Relaxed structures from a DFT study of the gas-phase abstraction RhH(CO)4 + H → Rh(CO)4 + H2

They can include metastable forms and fragments. Learned potentials proposed many of the starting structures.

The reactants' complex (4 C, 2 H, 4 O and 1 Rh atoms, doublet), relaxed in ωB97X-D3(BJ):
11
pbc="F F F"
Rh -0.176 0.146 -0.208
C -1.35 0.536 1.31
O -1.996 0.734 2.224
C 1.48 1.176 -0.393
O 2.464 1.742 -0.46
C -0.256 -1.638 -1.012
O -0.272 -2.693 -1.436
C -1.225 1.098 -1.593
O -1.825 1.643 -2.386
H 0.659 -0.611 0.894
H 2.499 -2.132 3.061
